Relaxed point defects in Dy9Nd6H4F11O15 (Cm)

Each is one defect in a periodic cell, named by the atoms that it adds and removes. Nearby atoms may have rearranged, and its site needn't be the most stable one. Unless it was free, the lattice is the bulk crystal's, which may come from another functional.

Ca in place of one Dy atom (CaDy26F33H12Nd18O45, charge -1), relaxed in r2SCAN:
135
Lattice="-9.9969 -5.7718 -0.0002 -9.9969 5.7718 -0.0002 2.2214 0 -15.9355" pbc="T T T"
Dy -14.45 -1.905 -15.931
Dy -7.787 -1.905 -15.918
Ca -1.115 -1.92 -15.884
Dy -11.08 0.002 -15.931
Dy -4.426 -0.01 -15.932
Dy -7.79 1.902 -15.931
Dy -1.11 1.904 -15.932
H -15.544 -0.008 -14.965
H -2.247 0.046 -14.965
F -8.869 -3.813 -14.895
F -12.226 -1.926 -14.924
F -5.595 -1.924 -14.895
H -8.869 -0.028 -14.947
F -12.229 1.897 -14.937
F -5.549 1.93 -14.924
F -8.859 3.842 -14.937
F -11.114 -3.863 -13.576
F -14.453 -1.9 -13.579
F -7.793 -1.896 -13.553
F -17.75 0.008 -13.582
F -11.077 -0.006 -13.578
F -4.429 -0.004 -13.577
F -14.459 1.907 -13.581
F -7.786 1.893 -13.578
F -11.122 3.87 -13.519
Dy -8.888 -3.844 -12.521
Dy -12.219 -1.924 -12.53
Dy -5.559 -1.923 -12.521
Dy -15.553 0.001 -12.545
Dy -8.886 -0.004 -12.534
Dy -2.22 -0.007 -12.55
Dy -12.215 1.934 -12.546
Dy -5.556 1.923 -12.531
Dy -8.9 3.848 -12.546
O -6.669 -3.842 -12.005
O -10.006 -1.93 -12.001
O -3.35 -1.93 -12.008
O -13.322 0.002 -12.017
O -6.656 0.003 -12.002
O 0.012 0.01 -12.009
O -9.998 1.923 -12.011
O -3.338 1.932 -12.015
O -6.671 3.842 -12.018
O -8.887 -3.845 -10.288
O -12.224 -1.923 -10.298
O -5.561 -1.925 -10.288
O -15.553 -0.001 -10.314
O -8.888 -0.002 -10.303
O -2.224 -0.002 -10.315
O -12.22 1.927 -10.306
O -5.556 1.926 -10.299
O -8.893 3.848 -10.307
Dy -13.33 0.004 -9.752
Dy -10.001 1.926 -9.75
Dy -3.334 1.924 -9.75
Dy -6.67 3.849 -9.755
Dy -6.667 -3.848 -9.742
Dy -10.001 -1.923 -9.739
Dy -3.335 -1.924 -9.747
Dy -6.667 0.002 -9.741
Dy -0.003 0.001 -9.749
F -11.116 -3.853 -8.762
F -14.446 -1.92 -8.765
F -7.781 -1.92 -8.754
F -17.772 -0.005 -8.764
F -11.111 0.001 -8.762
F -4.441 0.002 -8.761
F -14.443 1.917 -8.762
F -7.781 1.924 -8.764
F -11.113 3.851 -8.761
F -6.667 -3.849 -7.369
F -10.002 -1.926 -7.366
F -3.336 -1.927 -7.37
F -13.329 -0.001 -7.371
F -6.665 0.001 -7.368
F -0.001 0 -7.37
F -10 1.923 -7.371
F -3.335 1.925 -7.371
F -6.668 3.845 -7.374
Nd -11.112 -3.852 -6.183
Nd -14.442 -1.927 -6.194
Nd -7.774 -1.925 -6.183
Nd -17.774 -0.003 -6.192
Nd -11.112 0 -6.185
Nd -4.445 -0.003 -6.181
Nd -14.44 1.923 -6.181
Nd -7.777 1.922 -6.192
Nd -11.112 3.845 -6.182
O -8.887 -3.849 -5.587
O -12.221 -1.925 -5.586
O -5.554 -1.926 -5.587
O -15.553 -0.002 -5.592
O -8.888 0 -5.587
O -2.223 -0.002 -5.589
O -12.219 1.923 -5.586
O -5.555 1.924 -5.592
O -8.887 3.847 -5.591
O -11.108 -3.851 -3.776
O -14.439 -1.923 -3.788
O -7.774 -1.923 -3.776
O -17.775 0 -3.788
O -11.11 -0.001 -3.777
O -4.448 0.003 -3.774
O -14.443 1.915 -3.775
O -7.776 1.92 -3.788
O -11.101 3.848 -3.774
Nd -8.886 -3.847 -3.111
Nd -12.218 -1.927 -3.112
Nd -5.545 -1.927 -3.081
Nd -15.556 -0.003 -3.111
Nd -8.89 -0.002 -3.111
Nd -2.229 -0.008 -3.082
Nd -12.222 1.929 -3.084
Nd -5.553 1.925 -3.111
Nd -8.883 3.845 -3.111
H -6.665 -3.865 -2.173
H -9.996 -1.927 -2.153
H -3.329 -1.93 -2.18
H -13.355 -0.016 -2.171
H -6.673 0.022 -2.173
H 0.018 -0.006 -2.172
H -9.97 1.938 -2.172
H -3.346 1.945 -2.171
H -6.663 3.848 -2.156
O -8.884 -3.852 -0.605
O -12.206 -1.913 -0.606
O -5.695 -1.916 -0.639
O -15.575 -0.009 -0.616
O -8.902 -0.007 -0.604
O -2.159 0.126 -0.638
O -12.13 1.771 -0.638
O -5.551 1.919 -0.618
O -8.868 3.865 -0.616
Dy -9.995 -5.764 0.001
Dy -6.671 -3.846 0

Ca in place of one Dy atom (CaDy26F33H12Nd18O45, charge +1), loosely relaxed in r2SCAN:
135
Lattice="-9.9969 -5.7718 -0.0002 -9.9969 5.7718 -0.0002 2.2214 0 -15.9355" pbc="T T T"
Dy -7.773 -5.746 -15.918
Dy -4.455 -3.831 -15.919
Dy -14.448 -1.901 -15.918
Dy -11.324 -0.14 -15.888
Dy -4.427 -0.001 -15.909
Dy -1.109 1.914 -15.902
Dy -7.539 2.043 -15.894
Ca -1.209 -1.74 -15.788
F -12.102 1.891 -15.041
F -8.909 3.731 -15.038
F -8.793 -3.819 -14.864
F -5.617 -1.988 -14.865
F -12.271 -1.935 -14.885
H -15.565 0.032 -14.942
H -2.262 0.078 -14.929
F -5.512 1.967 -14.887
F -7.952 -1.608 -13.735
F -10.899 -0.027 -13.659
F -7.85 1.729 -13.662
F -11.096 -3.839 -13.565
F -14.459 -1.886 -13.555
F -17.779 -0.067 -13.588
F -4.451 -0.004 -13.568
F -14.372 1.898 -13.589
F -11.124 3.878 -13.491
Dy -15.547 -0.004 -12.561
Dy -8.912 -3.845 -12.5
Dy -12.211 -1.939 -12.471
Dy -5.541 -1.896 -12.499
Dy -2.224 0.005 -12.5
Dy -5.543 1.908 -12.473
Dy -12.205 1.951 -12.51
Dy -8.912 3.85 -12.511
Dy -8.889 0.008 -12.383
O -6.69 -3.795 -12.075
O -3.349 -1.919 -11.992
O -13.274 0.001 -12.027
O 0.008 0.018 -11.995
O -9.997 1.93 -11.966
O -3.336 1.933 -11.989
O -6.689 3.801 -12.029
O -9.999 -1.934 -11.94
O -6.652 -0.001 -11.938
O -15.556 0.011 -10.352
O -8.875 -3.854 -10.274
O -12.225 -1.928 -10.265
O -5.551 -1.933 -10.272
O -2.221 0.004 -10.284
O -12.222 1.938 -10.296
O -5.543 1.93 -10.265
O -8.893 3.861 -10.297
O -8.887 0.004 -10.224
Dy -6.664 -3.843 -9.75
Dy -10 -1.938 -9.686
Dy -3.335 -1.921 -9.719
Dy -13.328 0.009 -9.74
Dy -6.647 -0.001 -9.683
Dy 0.003 0.006 -9.722
Dy -10.005 1.946 -9.699
Dy -3.331 1.927 -9.704
Dy -6.668 3.853 -9.741
F -14.452 -1.895 -8.753
F -17.754 -0.007 -8.753
F -14.441 1.905 -8.754
F -11.104 -3.848 -8.73
F -7.773 -1.925 -8.731
F -11.12 0.01 -8.738
F -4.44 -0.002 -8.723
F -7.776 1.942 -8.742
F -11.106 3.851 -8.738
F -6.662 -3.841 -7.37
F -3.331 -1.93 -7.352
F -13.322 0.003 -7.352
F 0.001 0.005 -7.357
F -6.66 3.844 -7.356
F -10.001 -1.916 -7.334
F -6.666 0.007 -7.332
F -9.999 1.923 -7.34
F -3.333 1.936 -7.348
Nd -11.112 -3.849 -6.166
Nd -14.439 -1.923 -6.182
Nd -7.767 -1.921 -6.169
Nd -17.77 0.006 -6.204
Nd -11.104 -0.004 -6.18
Nd -4.438 -0.003 -6.15
Nd -14.45 1.93 -6.197
Nd -7.77 1.927 -6.174
Nd -11.106 3.862 -6.188
O -8.886 -3.842 -5.574
O -5.551 -1.921 -5.561
O -15.551 0.006 -5.582
O -8.889 0.001 -5.55
O -2.219 0.005 -5.56
O -12.216 1.924 -5.559
O -5.546 1.923 -5.557
O -8.884 3.858 -5.58
O -12.213 -1.917 -5.549
O -14.441 -1.92 -3.764
O -17.769 0.008 -3.792
O -14.441 1.934 -3.779
O -7.778 1.936 -3.765
O -11.108 3.852 -3.779
O -11.114 -3.849 -3.745
O -7.766 -1.923 -3.747
O -11.099 0.002 -3.719
O -4.426 -0.01 -3.713
Nd -12.222 1.933 -3.204
Nd -8.88 -3.857 -3.136
Nd -12.227 -1.928 -3.113
Nd -5.554 -1.922 -3.07
Nd -15.562 0.005 -3.147
Nd -8.861 0.007 -3.113
Nd -2.207 -0.003 -3.066
Nd -5.558 1.924 -3.098
Nd -8.879 3.869 -3.143
H -6.647 -3.858 -2.152
H -9.992 -1.923 -2.16
H 0.011 -0.012 -2.154
H -6.655 3.846 -2.158
H -13.395 0.018 -2.123
H -6.698 0.037 -2.129
H -9.972 1.991 -2.123
H -3.338 1.975 -2.136
H -13.244 3.707 -2.026
H -11.39 0.496 -1.03
O -8.87 -3.867 -0.625
O -5.698 -1.886 -0.592
O -15.642 -0.02 -0.601
O -2.172 0.15 -0.591
O -5.546 1.921 -0.59
O -8.817 3.922 -0.599
O -12.189 -1.872 -0.507
O -8.941 0.002 -0.505
O -11.793 1.192 -0.49
Dy -9.938 -2.015 -0.015

Ca in place of one Dy atom (CaDy26F33H12Nd18O45, atomic moments summing to 0.6 μB), relaxed in r2SCAN:
135
Lattice="-9.9969 -5.7718 -0.0002 -9.9969 5.7718 -0.0002 2.2214 0 -15.9355" pbc="T T T"
Dy -7.78 -5.739 -15.916
Dy -11.093 -3.856 -15.901
Dy -4.462 -3.831 -15.921
Dy -11.331 -0.138 -15.894
Ca -1.223 -1.726 -15.792
F -12.108 1.892 -15.04
F -8.913 3.729 -15.021
F -12.272 -1.92 -14.874
H -15.559 0.071 -14.912
H -2.255 0.077 -14.901
F -5.493 1.969 -14.851
F -8.803 -3.825 -14.846
F -5.623 -2.023 -14.844
F -7.95 -1.64 -13.709
F -10.901 -0.021 -13.658
F -7.824 1.731 -13.665
F -11.098 -3.831 -13.552
F -17.78 -0.063 -13.571
F -4.457 -0.007 -13.565
F -14.355 1.901 -13.571
F -14.461 -1.885 -13.547
F -11.128 3.874 -13.488
Dy -15.541 -0.006 -12.569
Dy -8.911 -3.842 -12.497
Dy -12.215 -1.94 -12.478
Dy -5.536 -1.898 -12.505
Dy -2.227 0.006 -12.51
Dy -5.545 1.909 -12.473
Dy -12.204 1.952 -12.51
Dy -8.908 3.849 -12.53
Dy -8.882 0.011 -12.399
O -6.686 -3.798 -12.067
O -3.345 -1.917 -11.987
O -13.27 0.002 -12.021
O 0.005 0.018 -11.998
O -9.992 1.93 -11.972
O -3.337 1.931 -11.987
O -6.687 3.804 -12.024
O -10.001 -1.929 -11.941
O -6.649 -0.005 -11.937
O -8.876 -3.854 -10.272
O -12.227 -1.928 -10.264
O -5.548 -1.935 -10.268
O -15.553 0.011 -10.348
O -2.222 0.004 -10.284
O -12.22 1.938 -10.294
O -5.543 1.929 -10.26
O -8.894 3.863 -10.303
O -8.887 0.005 -10.234
Dy -6.661 -3.845 -9.748
Dy -10.001 -1.934 -9.689
Dy -3.334 -1.92 -9.716
Dy -13.328 0.007 -9.737
Dy -6.646 -0.004 -9.686
Dy 0.003 0.004 -9.726
Dy -10.003 1.947 -9.707
Dy -3.332 1.927 -9.704
Dy -6.668 3.857 -9.744
F -14.451 -1.895 -8.755
F -17.757 -0.008 -8.757
F -14.438 1.904 -8.754
F -7.778 1.942 -8.767
F -11.104 -3.846 -8.738
F -7.777 -1.924 -8.737
F -11.118 0.007 -8.742
F -4.438 -0.003 -8.726
F -11.105 3.852 -8.742
F -6.662 -3.84 -7.373
F -3.33 -1.932 -7.353
F -13.32 0.003 -7.353
F -0.003 0.009 -7.362
F -10.006 1.923 -7.352
F -3.327 1.937 -7.354
F -6.658 3.848 -7.365
F -10.005 -1.92 -7.34
F -6.664 0.002 -7.343
Nd -11.111 -3.849 -6.164
Nd -14.441 -1.926 -6.173
Nd -7.771 -1.916 -6.157
Nd -17.775 0.001 -6.195
Nd -11.099 -0.006 -6.168
Nd -14.452 1.929 -6.188
Nd -7.77 1.926 -6.197
Nd -11.102 3.864 -6.175
Nd -4.44 0 -6.139
O -8.886 -3.842 -5.576
O -12.214 -1.918 -5.55
O -5.552 -1.922 -5.564
O -15.554 0.005 -5.586
O -8.895 -0.004 -5.564
O -2.22 0.006 -5.563
O -12.216 1.924 -5.558
O -5.536 1.923 -5.574
O -8.888 3.863 -5.593
O -7.771 1.927 -3.888
O -11.111 -3.852 -3.757
O -14.442 -1.913 -3.765
O -17.777 0.002 -3.788
O -14.441 1.925 -3.781
O -11.104 3.855 -3.777
O -7.764 -1.908 -3.745
O -11.108 0.007 -3.719
O -4.44 -0.013 -3.714
Nd -12.219 1.942 -3.191
Nd -8.879 -3.848 -3.131
Nd -12.222 -1.935 -3.109
Nd -5.553 -1.928 -3.056
Nd -15.573 0.003 -3.139
Nd -8.86 0.044 -3.077
Nd -2.218 0 -3.062
Nd -5.586 1.93 -3.071
Nd -8.857 3.828 -3.108
H -6.653 -3.859 -2.154
H -9.998 -1.928 -2.162
H -6.69 0.029 -2.153
H 0.007 -0.002 -2.164
H -6.653 3.843 -2.172
H -13.393 0.012 -2.128
H -9.99 1.993 -2.146
H -3.324 1.977 -2.143
H -13.251 3.714 -2.031
H -11.372 0.467 -0.997
O -8.863 -3.872 -0.635
O -5.715 -1.873 -0.597
O -15.646 -0.024 -0.61
O -2.178 0.144 -0.6
O -5.449 1.913 -0.56
O -8.85 4.019 -0.554
O -12.192 -1.865 -0.506
O -11.787 1.193 -0.488
O -9.003 -0.072 -0.447
Dy -9.946 -2.031 -0.013
Dy -6.678 0.055 -0.007
Dy -9.706 2.039 -0.01
Dy -6.693 3.82 -0.026
